Relaxed surfaces of Cs3InO3 (P21/c)

Miller indices refer to the conventional cell with roughly a = 8.1 Å, b = 7.4 Å, c = 11.9 Å, beta = 95.9°. A slab's termination, or an adsorbate's site, needn't be the most stable one. Unless it was free, the lattice is the bulk crystal's, which may come from another functional.

A (100) slab with H added as an adsorbate (12 Cs, 1 H, 4 In and 12 O atoms), relaxed in RPBE with the first 14 atoms held:
29
Lattice="7.6837 0 0 0 12.2158 0 0 0 22.9141" pbc="T T F"
Cs 1.525 2.779 6.682
Cs 2.317 8.887 6.682
Cs 4.965 4.948 7.283
Cs 6.56 11.056 7.283
O 3.918 2.393 8.02
O 7.608 8.501 8.02
O 1.216 0.397 8.211
O 2.625 6.505 8.211
In 3.142 0.699 8.974
In 0.7 6.806 8.974
O 7.103 5.105 9.258
O 4.423 11.213 9.258
Cs 6.64 1.971 9.843
Cs 4.885 8.078 9.843
Cs 0.988 10.217 10.534
Cs 2.93 4.162 10.604
O 3.219 0.934 11.183
O 0.581 7.162 11.156
In 7.034 5.411 11.432
In 4.361 11.396 11.41
O 6.409 11.812 12.192
O 3.817 9.67 12.341
O 0.188 3.781 12.42
O 5.251 5.967 12.402
H 6.204 12.176 13.071
Cs 2.615 7.202 13.22
Cs 1.446 1.477 13.364
Cs 6.199 8.642 13.566
Cs 5.846 4.008 14.427

A (100) slab (12 Cs, 4 In and 12 O atoms), relaxed in RPBE with the first 14 atoms held:
28
Lattice="7.6837 0 0 0 12.2158 0 0 0 22.9141" pbc="T T F"
Cs 1.525 2.779 6.682
Cs 2.317 8.887 6.682
Cs 4.965 4.948 7.283
Cs 6.56 11.056 7.283
O 3.918 2.393 8.02
O 7.608 8.501 8.02
O 1.216 0.397 8.211
O 2.625 6.505 8.211
In 3.142 0.699 8.974
In 0.7 6.806 8.974
O 7.103 5.105 9.258
O 4.423 11.213 9.258
Cs 6.64 1.971 9.843
Cs 4.885 8.078 9.843
Cs 2.799 4.136 10.564
Cs 1.039 10.241 10.572
O 3.278 1.008 11.156
O 0.573 7.109 11.157
In 6.978 5.404 11.439
In 4.549 11.513 11.438
O 5.052 5.7 12.197
O 6.475 11.812 12.2
O 0.073 3.709 12.39
O 3.773 9.817 12.391
Cs 1.128 1.157 13.126
Cs 2.72 7.258 13.126
Cs 5.357 3.307 13.718
Cs 6.158 9.432 13.738
